Relaxed structures from a DFT study of a C dangling bond (backed by three Si, a C adatom over a second-layer C) near the interface of SiO2 on the polar faces of 4H-SiC

They can include metastable forms and reference structures, such as a clean host or a free molecule. Learned potentials proposed many of the starting structures, and made any amorphous part.

A reaction's end (C91H9O63Si120, net moment 1 μB), relaxed in r2SCAN:
283
Lattice="11.0972 0 0 -0.4268 11.089 0 -0.8096 0.6209 25.9901" pbc="T T T"
C 4.06 4.633 0.501
C 4.931 1.633 0.64
C 3.169 7.623 0.621
C 7.96 1.04 0.729
C 0.97 5.3 0.72
C 6.156 6.861 0.694
C 8.274 9.026 0.693
C 10.849 0.11 0.755
C 1.885 2.38 0.752
C 10.012 3.049 0.777
C 7.032 3.888 0.771
C 9.182 6.065 0.807
C 0.182 8.287 0.795
C 5.302 9.814 0.775
C 2.316 10.558 0.75
Si 3.625 2.896 1.227
Si 2.752 5.851 1.164
Si 6.595 2.173 1.34
Si 5.737 5.128 1.288
Si 7.852 7.32 1.344
Si 4.876 8.083 1.325
Si 1.894 8.816 1.335
Si 7.032 10.319 1.262
Si 1.458 0.659 1.371
Si 0.604 3.577 1.375
Si 8.736 4.316 1.382
Si -0.227 6.583 1.428
Si 9.981 9.498 1.368
Si 4.032 11.041 1.353
Si 9.632 1.363 1.486
C 2.749 5.841 3.12
C 6.593 2.149 3.229
C 3.619 2.896 3.156
C 5.727 5.109 3.189
C 7.874 7.317 3.228
C 4.877 8.069 3.211
C 1.903 8.803 3.225
C 7.033 10.309 3.185
C 4.033 11.034 3.234
C 1.467 0.666 3.252
C 9.601 1.386 3.323
C 0.617 3.607 3.255
C 8.734 4.354 3.256
C -0.223 6.569 3.282
C 9.998 9.519 3.252
Si 3.183 1.176 3.849
Si 5.308 3.384 3.836
Si 2.339 4.123 3.815
Si 7.437 5.592 3.849
Si 4.447 6.338 3.818
Si 1.495 7.07 3.845
Si 6.59 8.569 3.83
Si 6.17 0.427 3.854
Si 0.209 1.893 3.913
Si 8.297 2.63 3.883
Si 10.444 4.842 3.885
Si 9.58 7.802 3.882
Si 3.605 9.304 3.858
Si 0.617 10.024 3.873
Si 8.725 10.749 3.891
C 6.169 0.415 5.749
C 5.311 3.378 5.739
C 2.341 4.123 5.729
C 7.441 5.593 5.742
C 4.452 6.34 5.724
C 1.491 7.071 5.743
C 6.589 8.563 5.732
C 3.183 1.17 5.754
C 0.199 1.895 5.79
C 8.296 2.63 5.766
C 10.441 4.847 5.766
C 9.583 7.805 5.766
C 3.606 9.301 5.754
C 0.62 10.027 5.769
C 8.723 10.753 5.774
Si 1.48 0.666 6.399
Si 9.578 1.394 6.384
Si 6.584 2.136 6.375
Si 3.611 2.89 6.382
Si 0.638 3.627 6.379
Si 8.726 4.359 6.371
Si 5.728 5.109 6.358
Si 2.761 5.842 6.378
Si -0.219 6.576 6.37
Si 7.864 7.325 6.361
Si 4.883 8.065 6.367
Si 1.906 8.796 6.385
Si 10.009 9.53 6.395
Si 7.014 10.276 6.391
Si 4.035 11.024 6.385
C 5.726 5.11 8.245
C -0.215 6.581 8.248
C 7.861 7.331 8.239
C 1.478 0.669 8.289
C 9.576 1.392 8.258
C 6.58 2.127 8.26
C 3.612 2.885 8.282
C 0.641 3.627 8.26
C 8.729 4.357 8.251
C 2.757 5.841 8.278
C 4.885 8.063 8.264
C 1.905 8.796 8.277
C 10.01 9.535 8.28
C 7.013 10.279 8.284
C 4.033 11.02 8.283
Si 6.992 3.858 8.843
Si 9.16 6.112 8.834
Si 7.872 0.917 8.916
Si 4.88 1.651 8.937
Si 1.908 2.4 8.924
Si 10.036 3.108 8.856
Si 4.031 4.608 8.917
Si 1.051 5.346 8.912
Si 6.162 6.831 8.89
Si 3.187 7.565 8.916
Si 0.196 8.301 8.902
Si 8.295 9.046 8.904
Si 5.307 9.783 8.921
Si 2.33 10.522 8.915
Si -0.665 11.266 8.908
C 10.046 3.098 10.723
C 6.985 3.849 10.698
C 9.159 6.117 10.688
C 7.876 0.922 10.827
C 1.905 2.409 10.831
C 4.035 4.608 10.825
C 1.049 5.343 10.824
C 6.163 6.83 10.789
C 3.19 7.567 10.824
C 0.191 8.296 10.794
C 8.294 9.045 10.8
C 5.307 9.783 10.827
C 2.325 10.524 10.804
C -0.669 11.274 10.8
C 4.877 1.649 10.867
Si 8.729 4.355 11.123
Si 1.47 0.674 11.414
Si 5.766 5.093 11.395
Si -0.258 6.563 11.407
Si 7.878 7.301 11.396
Si 1.895 8.8 11.423
Si 10.011 9.543 11.402
Si 7.017 10.279 11.445
Si 9.585 1.422 11.456
Si 6.601 2.16 11.454
Si 3.599 2.9 11.503
Si 0.605 3.621 11.462
Si 2.763 5.843 11.46
Si 4.898 8.06 11.469
Si 4.019 10.997 11.482
C 8.736 4.337 12.861
C 1.474 0.676 13.271
C 5.807 5.08 13.274
C -0.285 6.537 13.312
C 7.896 7.275 13.295
C 1.876 8.798 13.298
C 10.014 9.557 13.273
C 7.017 10.279 13.334
C 9.584 1.446 13.432
C 6.611 2.17 13.386
C 0.569 3.624 13.415
C 2.781 5.858 13.367
C 4.915 8.055 13.413
C 4.015 10.978 13.405
C 3.583 2.918 13.465
Si 7.612 5.452 13.807
Si 8.344 2.846 13.885
Si 10.217 4.796 13.862
Si 4.55 6.299 13.935
Si 1.423 7.075 13.905
Si 9.592 7.817 13.863
Si 0.615 10.045 13.895
Si 8.726 10.774 13.938
Si 6.162 0.423 13.973
Si 3.161 1.145 13.969
Si 0.224 1.873 14.001
Si 5.345 3.41 13.973
Si 6.656 8.53 13.976
Si 3.552 9.216 14.041
Si 2.252 4.192 14.053
C 8.71 4.386 15.1
H 1.274 7.158 15.351
O 9.531 7.964 15.492
O 0.667 10.214 15.542
O 6.05 0.432 15.589
O 2.957 1.025 15.6
O 5.506 3.623 15.604
O 4.795 6.163 15.563
O 6.98 8.572 15.609
O 8.726 10.529 15.572
O 0.431 1.663 15.66
O 2.009 4.468 15.67
O 3.321 8.941 15.658
Si 8.476 9.02 16.147
Si 1.53 0.547 16.232
Si 5.19 4.913 16.535
H -0.274 6.148 16.719
H -0.417 5.423 16.784
H 10.396 1.782 17.09
Si 2.398 5.125 17.112
O 2.443 6.744 17.104
Si 3.075 8.242 17.12
Si 6.213 0.751 17.152
O 7.436 1.789 17.315
O 3.883 4.567 17.421
O 4.873 1.455 17.749
O 6.273 5.288 17.667
O 8.745 8.974 17.714
O 4.539 8.177 17.788
O 1.225 11.507 17.832
O 10.007 1.541 17.943
O 6.069 10.409 17.874
O 2.086 9.105 18.072
O 1.516 4.568 18.348
Si 8.6 2.173 18.373
O 8.723 3.79 18.51
Si 5.569 9.068 18.642
O 8.944 6.505 18.721
Si 1.476 10.328 18.945
Si 8.38 8.005 18.954
O 6.769 8.072 19.056
Si 4.559 2.212 19.153
O 2.997 2.59 19.306
Si 5.885 5.038 19.261
O 5.494 3.48 19.416
Si 8.702 5.087 19.479
O 0.059 10.021 19.648
Si 1.888 3.695 19.674
H 4.831 5.927 19.74
O 8.159 1.466 19.768
O 4.836 9.545 19.987
O 7.23 5.23 20.143
O 0.529 2.993 20.213
O 2.5 10.674 20.175
O 4.98 1.155 20.294
O 9.029 8.618 20.288
O 9.809 4.88 20.634
Si 4.054 10.763 20.677
Si 10.087 9.712 20.821
O 2.436 4.65 20.895
Si 8.663 1.184 21.271
Si -0.522 3.614 21.296
O 9.261 11.013 21.314
O 9.505 2.497 21.73
O 1.053 6.71 21.753
O -0.233 9.039 22.075
O 7.346 0.936 22.204
Si 1.646 5.257 22.181
O 4.515 10.667 22.228
O 0.4 4.233 22.502
Si 0.191 7.648 22.753
Si 5.622 11.526 23.064
O 9.963 6.804 23.198
O 2.525 5.522 23.516
O 5.22 1.574 23.829
O 1.137 7.924 24.047
O 8.832 4.464 24.095
O 4.101 3.702 24.218
O 9.767 2.034 24.313
O 5.08 5.989 24.308
O 3.934 8.18 24.264
O 6.676 8.247 24.273
O 2.39 10.117 24.33
O 8.709 10.375 24.327
O 6.162 10.656 24.302
O -0.001 11.237 24.327
O 2.619 1.584 24.361
Si 9.59 5.881 24.465
Si 3.676 5.179 24.606
Si 4.073 2.206 24.745
Si 5.32 7.513 24.815
Si 2.44 8.561 24.761
Si 7.315 9.671 24.83
Si 1.499 11.319 24.898
Si 9.632 11.626 24.88
Si 8.798 3.124 25.039
O 7.446 2.142 25.32
O -0.094 5.666 25.28
O 8.548 6.767 25.348
H 0.994 3.013 25.646
H 6.253 4.497 25.666
H -0.647 8.86 25.69
H 4.461 10.445 25.672

A reaction's end (C91H9O63Si120, net moment 1 μB), relaxed in r2SCAN:
283
Lattice="11.0972 0 0 -0.4268 11.089 0 -0.8096 0.6209 25.9901" pbc="T T T"
C 4.067 4.639 0.5
C 4.939 1.638 0.646
C 3.178 7.63 0.625
C 7.968 1.046 0.735
C 0.979 5.306 0.727
C 6.165 6.867 0.698
C 8.282 9.032 0.701
C 10.857 0.116 0.762
C 1.893 2.387 0.758
C 10.02 3.057 0.784
C 7.04 3.894 0.776
C 9.191 6.071 0.814
C 0.19 8.294 0.801
C 5.311 9.82 0.783
C 2.325 10.565 0.756
Si 3.633 2.903 1.232
Si 2.762 5.858 1.168
Si 6.603 2.18 1.347
Si 5.745 5.134 1.291
Si 4.885 8.089 1.331
Si 1.903 8.823 1.34
Si 7.04 10.326 1.271
Si 1.466 0.666 1.377
Si 0.612 3.584 1.382
Si 8.745 4.322 1.39
Si -0.218 6.59 1.434
Si 7.861 7.325 1.351
Si 9.989 9.504 1.376
Si 4.041 11.047 1.361
Si 9.64 1.37 1.494
C 2.76 5.848 3.125
C 6.603 2.157 3.236
C 3.629 2.904 3.162
C 5.738 5.116 3.194
C 7.884 7.324 3.235
C 4.888 8.076 3.216
C 1.913 8.81 3.229
C 7.043 10.317 3.193
C 4.044 11.041 3.24
C 1.476 0.674 3.258
C 9.609 1.394 3.329
C 0.626 3.615 3.261
C 8.744 4.362 3.264
C -0.214 6.577 3.288
C 10.007 9.527 3.258
Si 5.319 3.393 3.843
Si 2.348 4.131 3.82
Si 4.459 6.345 3.824
Si 6.601 8.576 3.838
Si 6.181 0.436 3.863
Si 3.193 1.183 3.854
Si 0.217 1.902 3.92
Si 8.307 2.639 3.893
Si 10.453 4.85 3.893
Si 7.447 5.6 3.857
Si 1.505 7.077 3.85
Si 9.59 7.81 3.889
Si 3.616 9.311 3.862
Si 0.627 10.031 3.877
Si 8.735 10.758 3.9
C 5.324 3.388 5.746
C 2.35 4.131 5.734
C 4.468 6.347 5.732
C 1.501 7.079 5.747
C 6.603 8.572 5.741
C 6.182 0.427 5.76
C 3.193 1.178 5.756
C 0.209 1.904 5.795
C 8.307 2.641 5.776
C 10.451 4.857 5.773
C 7.453 5.602 5.752
C 9.594 7.815 5.773
C 3.619 9.309 5.756
C 0.63 10.035 5.771
C 8.734 10.766 5.783
Si 1.489 0.673 6.4
Si 9.589 1.407 6.396
Si 6.598 2.15 6.39
Si 3.622 2.899 6.381
Si 0.645 3.635 6.386
Si 8.738 4.369 6.384
Si 5.745 5.114 6.372
Si 2.773 5.851 6.379
Si -0.21 6.586 6.378
Si 7.877 7.333 6.373
Si 4.896 8.073 6.373
Si 1.918 8.805 6.385
Si 10.018 9.541 6.401
Si 7.026 10.286 6.401
Si 4.047 11.032 6.388
C 1.486 0.676 8.288
C 9.587 1.409 8.274
C 6.598 2.145 8.28
C 3.624 2.893 8.275
C 0.647 3.635 8.268
C 8.745 4.369 8.264
C 5.747 5.114 8.263
C 2.773 5.852 8.273
C -0.207 6.592 8.259
C 7.877 7.337 8.254
C 4.9 8.072 8.268
C 1.92 8.807 8.274
C 10.018 9.549 8.286
C 7.027 10.288 8.295
C 4.047 11.029 8.283
Si 7.886 0.926 8.929
Si 4.893 1.661 8.934
Si 1.921 2.406 8.913
Si 10.039 3.126 8.885
Si 7.026 3.873 8.882
Si 4.044 4.615 8.911
Si 1.067 5.357 8.907
Si 9.17 6.113 8.86
Si 6.176 6.841 8.9
Si 3.201 7.576 8.914
Si 0.21 8.319 8.896
Si 8.307 9.051 8.917
Si 5.32 9.793 8.926
Si 2.342 10.534 8.912
Si -0.658 11.28 8.917
C 9.174 6.119 10.722
C 7.888 0.929 10.839
C 1.923 2.408 10.807
C 10.054 3.12 10.764
C 7.035 3.869 10.757
C 4.045 4.613 10.81
C 1.07 5.357 10.808
C 6.174 6.839 10.797
C 3.205 7.581 10.821
C 0.209 8.326 10.777
C 8.304 9.047 10.817
C 5.32 9.794 10.831
C 2.337 10.538 10.8
C -0.666 11.291 10.814
C 4.888 1.659 10.853
Si 8.773 4.378 11.271
Si 1.48 0.686 11.41
Si 0.644 3.626 11.44
Si 5.767 5.101 11.394
Si 2.78 5.855 11.447
Si -0.227 6.598 11.375
Si 7.886 7.3 11.423
Si 1.911 8.818 11.418
Si 10.022 9.555 11.408
Si 9.588 1.441 11.486
Si 6.605 2.164 11.455
Si 3.609 2.903 11.482
Si 4.911 8.072 11.473
Si 7.03 10.286 11.457
Si 4.031 11.009 11.478
C 8.827 4.384 13.056
C -0.228 6.599 13.241
C 1.474 0.689 13.268
C 5.78 5.082 13.254
C 7.893 7.263 13.332
C 1.897 8.825 13.293
C 10.02 9.564 13.279
C 7.027 10.287 13.347
C 6.589 2.167 13.36
C 3.588 2.914 13.43
C 0.645 3.624 13.354
C 2.797 5.873 13.352
C 4.926 8.068 13.418
C 4.021 10.988 13.401
C 9.571 1.471 13.485
Si 10.436 4.878 13.847
Si 7.54 5.431 13.877
Si 4.551 6.31 13.926
Si 1.452 7.106 13.88
Si 9.608 7.814 13.858
Si 0.623 10.059 13.893
Si 6.163 0.43 13.966
Si 3.164 1.155 13.958
Si 0.234 1.899 13.999
Si 8.264 2.854 13.955
Si 5.32 3.408 13.955
Si 2.294 4.195 14.024
Si 6.666 8.538 13.989
Si 3.565 9.232 14.04
Si 8.736 10.782 13.957
C 7.886 4.178 15.3
H 10.339 4.911 15.326
H 1.258 7.15 15.325
O 9.555 7.941 15.492
O 0.675 10.235 15.54
O 6.055 0.447 15.584
O 2.968 1.041 15.593
O 5.33 3.591 15.6
O 2.048 4.467 15.645
O 4.789 6.169 15.558
O 6.996 8.57 15.623
O 8.748 10.514 15.587
O 0.449 1.693 15.662
O 3.328 8.951 15.659
Si 8.501 9.001 16.149
Si 1.542 0.567 16.228
H 7.957 4.228 16.376
Si 5.14 4.909 16.531
H 10.399 1.762 17.104
Si 2.372 5.138 17.095
O 2.4 6.757 17.084
Si 3.063 8.244 17.113
Si 6.201 0.738 17.152
O 7.426 1.772 17.338
O 3.854 4.619 17.466
O 6.249 5.257 17.654
O 8.764 8.952 17.718
O 1.656 0.427 17.83
O 4.862 1.44 17.755
O 4.521 8.157 17.796
O 10.001 1.512 17.949
O 6.056 10.389 17.86
O 2.08 9.111 18.065
O 1.459 4.568 18.307
Si 8.597 2.141 18.39
O 8.718 3.766 18.508
Si 5.562 9.052 18.637
O 8.939 6.475 18.702
Si 8.385 7.981 18.948
Si 1.469 10.331 18.941
O 6.771 8.061 19.045
Si 4.534 2.206 19.15
O 2.971 2.597 19.271
Si 5.862 5.028 19.255
O 5.467 3.473 19.42
Si 8.691 5.067 19.48
Si 1.859 3.701 19.637
O 0.05 10.023 19.64
H 4.827 5.933 19.74
O 8.155 1.448 19.785
O 4.839 9.545 19.982
O 7.215 5.215 20.128
O 0.511 2.992 20.191
O 2.492 10.661 20.176
O 4.948 1.158 20.301
O 9.042 8.581 20.285
O 9.786 4.861 20.643
Si 4.046 10.755 20.677
Si 10.087 9.692 20.816
O 2.417 4.656 20.855
Si 8.664 1.163 21.286
Si -0.525 3.6 21.295
O 9.248 10.982 21.316
O 9.518 2.472 21.738
O 1.055 6.704 21.749
O -0.222 9.032 22.07
O 7.344 0.927 22.214
Si 1.65 5.25 22.163
O 4.517 10.658 22.227
O 0.408 4.222 22.49
Si 0.203 7.645 22.755
Si 5.618 11.517 23.069
O 9.974 6.805 23.204
O 2.54 5.505 23.494
O 5.218 1.565 23.833
O 1.154 7.922 24.043
O 8.841 4.468 24.1
O 4.124 3.705 24.226
O 9.775 2.041 24.321
O 5.085 5.997 24.307
O 3.945 8.19 24.268
O 6.688 8.248 24.279
O 2.394 10.124 24.334
O 8.712 10.385 24.333
O 6.161 10.651 24.309
O 0.005 11.241 24.333
O 2.623 1.594 24.369
Si 9.599 5.885 24.472
Si 3.685 5.181 24.601
Si 4.08 2.209 24.752
Si 5.329 7.518 24.82
Si 2.45 8.568 24.765
Si 7.322 9.675 24.837
Si 1.504 11.326 24.904
Si 9.638 11.633 24.888
Si 8.805 3.13 25.046
O 7.452 2.147 25.325
O -0.084 5.672 25.285
O 8.558 6.771 25.355
H 1.001 3.02 25.653
H 6.263 4.502 25.671
H -0.64 8.868 25.696
H 4.47 10.452 25.68

A reaction's end (C91H9O63Si120, net moment 1 μB), relaxed in HSE06:
283
Lattice="11.0972 0 0 -0.4268 11.089 0 -0.8096 0.6209 25.9901" pbc="T T T"
C 4.058 4.633 0.513
C 3.166 7.624 0.636
C 7.963 1.047 0.741
C 4.935 1.633 0.656
C 0.968 5.3 0.732
C 6.154 6.862 0.711
C 8.271 9.032 0.71
C 10.85 0.113 0.777
C 1.886 2.381 0.771
C 10.013 3.051 0.802
C 7.031 3.89 0.788
C 9.183 6.068 0.813
C 0.181 8.289 0.814
C 5.304 9.817 0.789
C 2.317 10.56 0.77
Si 3.627 2.897 1.242
Si 2.75 5.851 1.179
Si 5.735 5.129 1.301
Si 4.874 8.085 1.339
Si 7.033 10.327 1.28
Si 1.458 0.661 1.391
Si 6.596 2.175 1.36
Si 0.606 3.579 1.395
Si 8.736 4.319 1.399
Si -0.227 6.584 1.444
Si 7.852 7.321 1.355
Si 1.894 8.818 1.352
Si 9.98 9.499 1.385
Si 4.034 11.043 1.369
Si 9.633 1.365 1.508
C 2.749 5.842 3.13
C 6.593 2.15 3.244
C 3.62 2.897 3.168
C 5.726 5.111 3.2
C 7.875 7.318 3.237
C 4.876 8.071 3.222
C 1.904 8.804 3.238
C 7.033 10.312 3.197
C 4.035 11.035 3.247
C 1.468 0.667 3.268
C 9.601 1.387 3.341
C 0.619 3.608 3.271
C 8.735 4.356 3.27
C -0.222 6.57 3.296
C 9.998 9.52 3.265
Si 5.309 3.386 3.846
Si 2.341 4.124 3.825
Si 4.447 6.34 3.826
Si 6.591 8.571 3.837
Si 6.17 0.428 3.865
Si 3.184 1.178 3.86
Si 0.21 1.894 3.926
Si 8.297 2.632 3.894
Si 10.444 4.843 3.896
Si 7.436 5.594 3.857
Si 1.496 7.071 3.854
Si 9.58 7.803 3.891
Si 3.606 9.306 3.868
Si 0.617 10.024 3.883
Si 8.725 10.749 3.903
C 5.312 3.379 5.745
C 2.343 4.124 5.735
C 7.441 5.594 5.747
C 4.452 6.342 5.729
C 1.493 7.071 5.748
C 6.589 8.564 5.736
C 6.169 0.415 5.755
C 3.184 1.171 5.76
C 0.2 1.896 5.798
C 8.296 2.631 5.773
C 10.442 4.848 5.773
C 9.583 7.805 5.772
C 3.607 9.303 5.76
C 0.621 10.028 5.775
C 8.723 10.753 5.781
Si 1.482 0.667 6.402
Si 9.578 1.394 6.386
Si 6.584 2.136 6.377
Si 3.612 2.891 6.386
Si 0.639 3.627 6.381
Si 8.726 4.36 6.373
Si 5.728 5.11 6.36
Si 2.762 5.842 6.382
Si -0.217 6.577 6.371
Si 7.863 7.326 6.362
Si 4.884 8.065 6.369
Si 1.907 8.796 6.388
Si 10.01 9.53 6.398
Si 7.014 10.276 6.395
Si 4.036 11.025 6.389
C 5.726 5.111 8.242
C -0.213 6.581 8.246
C 7.862 7.332 8.237
C 1.479 0.669 8.29
C 9.576 1.391 8.257
C 6.58 2.126 8.259
C 3.613 2.885 8.282
C 0.644 3.628 8.258
C 8.73 4.357 8.25
C 2.759 5.841 8.277
C 4.886 8.063 8.262
C 1.907 8.796 8.277
C 10.011 9.534 8.28
C 7.013 10.279 8.284
C 4.034 11.02 8.284
Si 10.039 3.106 8.85
Si 6.992 3.857 8.836
Si 9.162 6.114 8.826
Si 7.873 0.917 8.913
Si 4.881 1.651 8.936
Si 1.91 2.4 8.921
Si 4.032 4.607 8.914
Si 1.052 5.346 8.909
Si 6.163 6.831 8.886
Si 3.188 7.565 8.913
Si 0.198 8.3 8.898
Si 8.296 9.046 8.9
Si 5.307 9.783 8.918
Si 2.332 10.522 8.912
Si -0.664 11.265 8.904
C 10.05 3.095 10.712
C 6.984 3.847 10.687
C 9.161 6.118 10.675
C 7.877 0.921 10.82
C 1.907 2.408 10.824
C 4.036 4.607 10.817
C 1.051 5.342 10.816
C 6.164 6.829 10.78
C 3.192 7.566 10.816
C 0.193 8.294 10.786
C 8.294 9.045 10.792
C 5.308 9.783 10.821
C 2.327 10.523 10.798
C -0.668 11.273 10.792
C 4.878 1.648 10.861
Si 8.731 4.354 11.1
Si 1.471 0.674 11.402
Si 9.587 1.422 11.447
Si 6.602 2.16 11.444
Si 5.768 5.092 11.382
Si 2.765 5.842 11.449
Si -0.257 6.561 11.394
Si 7.879 7.3 11.383
Si 1.896 8.798 11.413
Si 10.012 9.541 11.389
Si 7.018 10.279 11.435
Si 3.6 2.899 11.495
Si 0.605 3.62 11.453
Si 4.899 8.059 11.46
Si 4.02 10.996 11.476
C 8.739 4.334 12.835
C 1.474 0.675 13.257
C 5.811 5.079 13.258
C -0.284 6.532 13.294
C 7.898 7.27 13.276
C 1.877 8.795 13.285
C 10.015 9.555 13.256
C 7.017 10.278 13.321
C 9.584 1.444 13.418
C 6.614 2.17 13.371
C 0.569 3.622 13.402
C 2.784 5.856 13.352
C 4.917 8.053 13.399
C 4.017 10.976 13.397
C 3.583 2.918 13.454
Si 10.216 4.794 13.837
Si 7.616 5.448 13.781
Si 9.594 7.814 13.841
Si 8.346 2.847 13.859
Si 4.553 6.296 13.917
Si 1.425 7.072 13.887
Si 0.616 10.044 13.876
Si 8.727 10.769 13.922
Si 6.164 0.425 13.962
Si 3.159 1.144 13.956
Si 0.224 1.87 13.986
Si 5.348 3.412 13.956
Si 2.252 4.192 14.038
Si 6.66 8.527 13.955
Si 3.553 9.213 14.029
C 8.71 4.385 15.065
H 1.277 7.149 15.333
O 4.802 6.16 15.542
O 9.534 7.955 15.467
O 0.666 10.212 15.52
O 6.06 0.446 15.577
O 2.949 1.023 15.584
O 0.427 1.656 15.642
O 5.512 3.628 15.582
O 6.987 8.564 15.583
O 3.321 8.937 15.644
O 8.729 10.515 15.551
O 2.007 4.473 15.652
Si 8.48 9.007 16.121
Si 1.524 0.541 16.211
Si 5.191 4.913 16.515
H -0.302 6.137 16.716
H -0.444 5.408 16.767
Si 6.211 0.756 17.142
H 10.39 1.803 17.074
Si 2.4 5.13 17.09
O 2.445 6.746 17.078
Si 3.07 8.244 17.106
O 7.441 1.778 17.324
O 3.882 4.569 17.395
O 4.876 1.47 17.736
O 6.264 5.282 17.655
O 8.741 8.948 17.687
O 4.524 8.192 17.789
O 1.219 11.49 17.811
O 10.013 1.57 17.93
O 6.049 10.412 17.861
O 2.071 9.094 18.056
O 1.525 4.584 18.334
Si 8.602 2.174 18.375
O 8.702 3.789 18.517
Si 5.562 9.076 18.638
O 8.932 6.497 18.732
Si 8.374 8.001 18.94
Si 1.473 10.319 18.931
O 6.765 8.083 19.043
Si 4.547 2.218 19.138
Si 5.867 5.04 19.247
O 2.987 2.598 19.288
O 5.473 3.487 19.413
Si 8.68 5.082 19.488
Si 1.888 3.709 19.659
H 4.814 5.935 19.718
O 0.065 10.021 19.653
O 8.183 1.461 19.77
O 4.848 9.553 19.99
O 7.205 5.233 20.137
O 0.525 3.017 20.191
O 2.506 10.664 20.151
O 4.964 1.16 20.275
O 9.029 8.622 20.264
O 9.777 4.863 20.648
Si 4.053 10.768 20.666
Si 10.088 9.7 20.816
O 2.438 4.654 20.885
Si 8.675 1.174 21.273
Si -0.521 3.609 21.29
O 9.258 10.994 21.317
O 9.533 2.473 21.735
O 1.059 6.699 21.765
O -0.242 9.013 22.066
O 7.349 0.94 22.198
Si 1.654 5.246 22.179
O 4.515 10.688 22.217
O 0.408 4.224 22.488
Si 0.196 7.636 22.762
Si 5.625 11.533 23.058
O 9.975 6.792 23.222
O 2.531 5.497 23.517
O 5.227 1.572 23.84
O 1.145 7.925 24.048
O 8.833 4.463 24.129
O 4.119 3.701 24.242
O 9.757 2.033 24.338
O 5.073 5.996 24.326
O 3.932 8.186 24.285
O 6.673 8.25 24.303
O 6.168 10.655 24.29
O 2.63 1.583 24.383
O 2.38 10.119 24.351
O 8.712 10.379 24.358
O 0 11.253 24.352
Si 9.593 5.878 24.49
Si 3.678 5.175 24.617
Si 4.083 2.204 24.76
Si 5.315 7.517 24.835
Si 2.437 8.565 24.776
Si 7.312 9.678 24.845
Si 1.499 11.325 24.919
Si 9.632 11.631 24.905
Si 8.797 3.123 25.068
O -0.098 5.669 25.311
O 7.447 2.145 25.357
O 8.556 6.765 25.372
H 0.994 3.01 25.667
H 6.252 4.498 25.684
H -0.648 8.865 25.71
H 4.466 10.449 25.687
